Relaxed surfaces of CaPdAl2 (Cmcm)

Miller indices refer to the conventional cell with roughly a = 4.2 Å, b = 10.8 Å, c = 7.3 Å. A slab's termination, or an adsorbate's site, needn't be the most stable one. Unless it was free, the lattice is the bulk crystal's, which may come from another functional.

A (010) slab (8 Al, 4 Ca and 4 Pd atoms), relaxed in RPBE:
16
Lattice="4.2903 0 0 0 7.3427 0 0 0 24.3475" pbc="T T F"
Ca 0 5.507 7.68
Al 2.145 0.468 8.764
Al 2.145 3.203 8.764
Pd 0 1.836 9.157
Pd 2.145 5.507 9.816
Al 0 4.061 10.589
Al 0 6.953 10.589
Ca 2.145 1.836 11.634
Ca 2.145 5.507 12.714
Al 0 0.39 13.758
Al 0 3.281 13.758
Pd 2.145 1.836 14.532
Pd 0 5.507 15.19
Al 2.145 4.14 15.583
Al 2.145 6.874 15.583
Ca 0 1.836 16.667

A (010) slab with N added as an adsorbate (16 Al, 8 Ca, 1 N and 8 Pd atoms), relaxed in RPBE with the first 18 atoms held:
33
Lattice="4.2903 7.3427 0 -4.2903 7.3427 0 0 0 24.3475" pbc="T T F"
Ca 0 5.507 6.43
Ca 0 12.85 6.43
Al -2.145 7.811 7.514
Al 2.145 7.811 7.514
Al -2.145 10.546 7.514
Al 2.145 10.546 7.514
Pd 0 1.836 7.907
Pd 0 9.178 7.907
Pd -2.145 5.507 8.566
Pd 2.145 5.507 8.566
Al 0 4.061 9.339
Al 0 6.953 9.339
Al 0 11.404 9.339
Al 0 14.295 9.339
Ca -2.145 9.178 10.384
Ca 2.145 9.178 10.384
Ca -2.145 5.507 11.464
Ca 2.145 5.507 11.464
Al -0.007 0.377 12.525
Al 0.012 3.243 12.537
Al 0.007 7.72 12.525
Al -0.012 10.585 12.537
Pd 2.145 9.167 13.212
Pd -2.145 9.149 13.291
Pd 0.008 5.483 13.947
Pd -0.008 12.826 13.947
Al -2.145 4.14 14.257
Al 2.145 4.075 14.337
Al -2.145 6.874 14.317
Al 2.145 6.865 14.54
Ca -0.122 1.767 15.593
Ca 0.122 9.11 15.593
N 2.145 8.24 15.743

A (010) slab with N added as an adsorbate (16 Al, 8 Ca, 1 N and 8 Pd atoms), relaxed in RPBE with the first 18 atoms held:
33
Lattice="4.2903 7.3427 0 -4.2903 7.3427 0 0 0 24.3475" pbc="T T F"
Ca 0 5.507 6.43
Ca 0 12.85 6.43
Al -2.145 7.811 7.514
Al 2.145 7.811 7.514
Al -2.145 10.546 7.514
Al 2.145 10.546 7.514
Pd 0 1.836 7.907
Pd 0 9.178 7.907
Pd -2.145 5.507 8.566
Pd 2.145 5.507 8.566
Al 0 4.061 9.339
Al 0 6.953 9.339
Al 0 11.404 9.339
Al 0 14.295 9.339
Ca -2.145 9.178 10.384
Ca 2.145 9.178 10.384
Ca -2.145 5.507 11.464
Ca 2.145 5.507 11.464
Al 0.006 0.373 12.562
Al 0.006 3.298 12.562
Al -0.006 7.716 12.562
Al -0.006 10.641 12.562
Pd 2.145 9.178 13.057
Pd -2.145 9.178 13.284
Pd 0 5.507 14.107
Pd 0 12.85 14.107
Al 2.145 4.163 14.379
Al -2.145 6.851 14.379
Al -2.145 3.866 14.522
Al 2.145 7.148 14.522
N 2.145 9.178 15.456
Ca 0.079 1.836 15.606
Ca -0.079 9.178 15.606
